Relaxed structures: R-3m Bi2Se3(0001) on P-31m CdAs2O6(10-10)

5 cells of Bi2Se3(0001) on 3 of CdAs2O6(10-10), with [10-10] along [1-21-3]; the film is strained by −0.5% and −4.3% in the plane and +2.6% along its normal. The learned potential PET-MAD placed the film on the substrate, for up to three pairs of terminations. DFT then relaxed up to 6 Å on each side of the interface, with the rest of the substrate held and the rest of the film rigid, and the same atoms of each slab alone.

The interface (30 As, 30 Bi, 15 Cd, 90 O and 45 Se atoms), relaxed in r2SCAN+rVV10:
210
Lattice="4.8442 4.8772 0 -9.6884 4.8772 0 0 0 64" pbc="T T F"
O -1.245 1.444 6.814
O -3.585 3.412 6.796
O 1.259 3.412 6.796
O -6.089 6.321 6.814
O -1.245 6.322 6.814
O -3.585 8.289 6.796
As -2.419 2.431 7.416
As -7.263 7.308 7.416
As -2.419 7.308 7.416
Cd -4.846 4.877 8.418
Cd -0.002 4.877 8.418
Cd 4.842 4.877 8.418
O -6.566 3.436 8.741
O -1.722 3.436 8.741
O 3.122 3.436 8.741
O -7.968 6.314 8.743
O -3.124 6.314 8.743
O 1.72 6.314 8.743
As -2.422 2.437 10.15
As 2.422 2.437 10.15
As -2.422 7.314 10.15
O -0.917 1.403 10.262
O -3.928 3.471 10.261
O 0.917 3.471 10.261
O -5.762 6.28 10.262
O -0.917 6.28 10.262
O -3.928 8.349 10.261
O -6.357 3.456 11.346
O -1.513 3.456 11.346
O 3.331 3.456 11.346
O -8.175 6.298 11.349
O -3.33 6.298 11.349
O 1.514 6.298 11.349
As 0 2.437 11.486
As -4.844 7.315 11.486
As 0 7.315 11.486
O -0.602 1.415 12.889
O -4.242 3.462 12.889
O 0.602 3.462 12.889
Cd -7.266 4.877 12.889
Cd -2.422 4.877 12.889
Cd 2.422 4.877 12.889
O -5.447 6.293 12.889
O -0.602 6.293 12.889
O -4.242 8.339 12.889
As -4.844 2.439 14.287
As 0 2.439 14.287
As -4.844 7.316 14.287
O -6.356 3.462 14.464
O -1.512 3.462 14.464
O 3.332 3.462 14.464
O -8.176 6.293 14.464
O -3.332 6.293 14.464
O 1.512 6.293 14.464
O -0.91 1.415 15.508
O -3.934 3.462 15.508
O 0.91 3.462 15.508
O -5.754 6.293 15.508
O -0.91 6.293 15.508
O -3.934 8.339 15.508
As -2.422 2.439 15.685
As 2.422 2.439 15.685
As -2.422 7.316 15.685
Cd 0 0 17.084
O -6.664 3.462 17.084
O -1.82 3.462 17.084
O 3.025 3.462 17.084
Cd -4.844 4.877 17.084
Cd 0 4.877 17.084
O -7.869 6.293 17.084
O -3.025 6.293 17.084
O 1.82 6.293 17.084
As -2.422 2.439 18.482
As 2.422 2.439 18.482
As -2.422 7.316 18.482
O -0.91 1.415 18.66
O -3.934 3.462 18.66
O 0.91 3.462 18.66
O -5.754 6.293 18.66
O -0.91 6.293 18.66
O -3.934 8.339 18.66
O -6.356 3.462 19.703
O -1.512 3.462 19.703
O 3.332 3.462 19.703
O -8.176 6.293 19.703
O -3.332 6.293 19.703
O 1.512 6.293 19.703
As -4.844 2.439 19.881
As 0 2.439 19.881
As -4.844 7.316 19.881
O -0.602 1.415 21.279
O -4.242 3.462 21.279
O 0.602 3.462 21.279
Cd -7.266 4.877 21.279
Cd -2.422 4.877 21.279
Cd 2.422 4.877 21.279
O -5.447 6.293 21.279
O -0.602 6.293 21.279
O -4.242 8.339 21.279
As -4.837 2.438 22.672
As 0.001 2.444 22.684
As -4.853 7.323 22.673
O -6.351 3.466 22.817
O -1.513 3.454 22.819
O 3.333 3.467 22.825
O -3.342 6.303 22.834
O 1.514 6.299 22.839
O -8.175 6.3 22.855
O -0.914 1.42 23.933
O -3.924 3.489 23.876
O 0.912 3.496 23.897
O -5.763 6.316 23.935
O -0.919 6.298 23.91
O -3.918 8.37 23.881
As -2.417 2.45 24.032
As 2.414 2.477 24.039
As -2.417 7.332 24.006
O -6.579 3.474 25.411
O -1.756 3.5 25.42
O 3.088 3.538 25.419
O -3.135 6.374 25.428
O -7.955 6.391 25.483
O 1.701 6.392 25.459
Cd -4.8 4.863 25.605
Cd -0.017 4.923 25.75
Cd -4.724 9.683 25.658
As -2.435 7.37 26.748
As -2.535 2.597 26.77
As 2.345 2.618 26.786
O -3.75 3.625 27.236
O 1.099 3.585 27.283
O -3.599 8.392 27.326
O -1.274 6.382 27.37
O -6.177 6.641 27.538
O -1.457 1.682 27.577
Se 2.873 4.561 30.038
Se -3.897 6.499 30.04
Se -4.875 2.633 30.077
Se -1.004 3.636 30.05
Se -7.822 5.536 30.05
Bi -0.353 1.346 31.631
Bi -3.245 4.276 31.65
Bi -6.168 7.194 31.613
Bi 0.626 5.252 31.653
Bi -2.289 8.163 31.662
Se -2.574 2.036 33.644
Se 1.306 3.002 33.612
Se -5.488 4.96 33.629
Se -1.599 5.943 33.626
Se -4.524 8.864 33.612
Bi -4.803 2.734 35.593
Bi -0.928 3.71 35.593
Bi 2.947 4.685 35.593
Bi -7.71 5.661 35.593
Bi -3.834 6.636 35.593
Se -0.272 1.449 37.204
Se -3.178 4.375 37.204
Se 0.697 5.35 37.204
Se -6.085 7.301 37.204
Se -2.209 8.277 37.204
Se -2.57 2.045 40.01
Se 1.305 3.021 40.01
Se -5.477 4.972 40.01
Se -1.601 5.947 40.01
Se -4.508 8.873 40.01
Bi -4.817 2.712 41.619
Bi -0.942 3.688 41.619
Bi 2.934 4.663 41.619
Bi -7.724 5.638 41.619
Bi -3.848 6.614 41.619
Se -0.29 1.422 43.598
Se -3.196 4.348 43.598
Se 0.679 5.323 43.598
Se -6.103 7.274 43.598
Se -2.227 8.25 43.598
Bi -2.543 2.084 45.58
Bi 1.333 3.059 45.58
Bi -5.449 5.01 45.58
Bi -1.574 5.986 45.58
Bi -4.48 8.912 45.58
Se -4.793 2.749 47.191
Se -0.917 3.725 47.191
Se 2.958 4.7 47.191
Se -7.699 5.676 47.191
Se -3.824 6.651 47.191
Se -0.309 1.395 49.996
Se -3.216 4.321 49.996
Se 0.659 5.297 49.996
Se -6.123 7.248 49.996
Se -2.247 8.223 49.996
Bi -2.557 2.062 51.605
Bi 1.319 3.037 51.605
Bi -5.463 4.988 51.605
Bi -1.588 5.964 51.605
Bi -4.494 8.89 51.605
Se -4.79 2.748 53.564
Se -0.914 3.724 53.564
Se 2.961 4.699 53.564
Se -7.696 5.675 53.564
Se -3.821 6.65 53.564
Bi -0.246 1.483 55.54
Bi -3.153 4.41 55.54
Bi 0.722 5.385 55.54
Bi -6.059 7.336 55.54
Bi -2.184 8.311 55.54
Se -2.491 2.154 57.133
Se 1.384 3.129 57.133
Se -5.398 5.08 57.133
Se -1.522 6.056 57.133
Se -4.429 8.982 57.133

The strained slab of R-3m Bi2Se3(0001) alone (30 Bi and 45 Se atoms), relaxed in r2SCAN+rVV10:
75
Lattice="4.8442 4.8772 0 -9.6884 4.8772 0 0 0 40.32" pbc="T T F"
Se -4.844 2.647 6.626
Se -0.968 3.623 6.626
Se 2.907 4.598 6.626
Se -7.75 5.574 6.626
Se -3.875 6.549 6.626
Bi -0.308 1.368 8.218
Bi -3.215 4.295 8.218
Bi 0.661 5.27 8.218
Bi -6.121 7.221 8.218
Bi -2.246 8.196 8.218
Se -2.546 2.047 10.192
Se 1.33 3.022 10.192
Se -5.452 4.973 10.192
Se -1.577 5.949 10.192
Se -4.483 8.875 10.192
Bi -4.782 2.731 12.154
Bi -0.907 3.706 12.154
Bi 2.969 4.682 12.154
Bi -7.689 5.657 12.154
Bi -3.813 6.633 12.154
Se -0.25 1.445 13.764
Se -3.157 4.372 13.764
Se 0.718 5.347 13.764
Se -6.063 7.298 13.764
Se -2.188 8.274 13.764
Se -2.549 2.042 16.57
Se 1.326 3.018 16.57
Se -5.456 4.968 16.57
Se -1.58 5.944 16.57
Se -4.487 8.87 16.57
Bi -4.796 2.709 18.179
Bi -0.921 3.684 18.179
Bi 2.955 4.66 18.179
Bi -7.702 5.635 18.179
Bi -3.827 6.611 18.179
Se -0.268 1.418 20.159
Se -3.175 4.345 20.159
Se 0.7 5.32 20.159
Se -6.081 7.271 20.159
Se -2.206 8.247 20.159
Bi -2.522 2.081 22.14
Bi 1.354 3.056 22.14
Bi -5.428 5.007 22.14
Bi -1.553 5.982 22.14
Bi -4.459 8.909 22.14
Se -4.772 2.746 23.751
Se -0.896 3.722 23.751
Se 2.979 4.697 23.751
Se -7.678 5.672 23.751
Se -3.803 6.648 23.751
Se -0.288 1.392 26.556
Se -3.195 4.318 26.556
Se 0.68 5.294 26.556
Se -6.101 7.244 26.556
Se -2.226 8.22 26.556
Bi -2.535 2.059 28.166
Bi 1.34 3.034 28.166
Bi -5.442 4.985 28.166
Bi -1.566 5.96 28.166
Bi -4.473 8.887 28.166
Se -4.769 2.745 30.124
Se -0.893 3.72 30.124
Se 2.982 4.696 30.124
Se -7.675 5.671 30.124
Se -3.8 6.647 30.124
Bi -0.225 1.48 32.1
Bi -3.132 4.406 32.1
Bi 0.744 5.382 32.1
Bi -6.038 7.333 32.1
Bi -2.163 8.308 32.1
Se -2.47 2.151 33.694
Se 1.405 3.126 33.694
Se -5.376 5.077 33.694
Se -1.501 6.052 33.694
Se -4.407 8.979 33.694
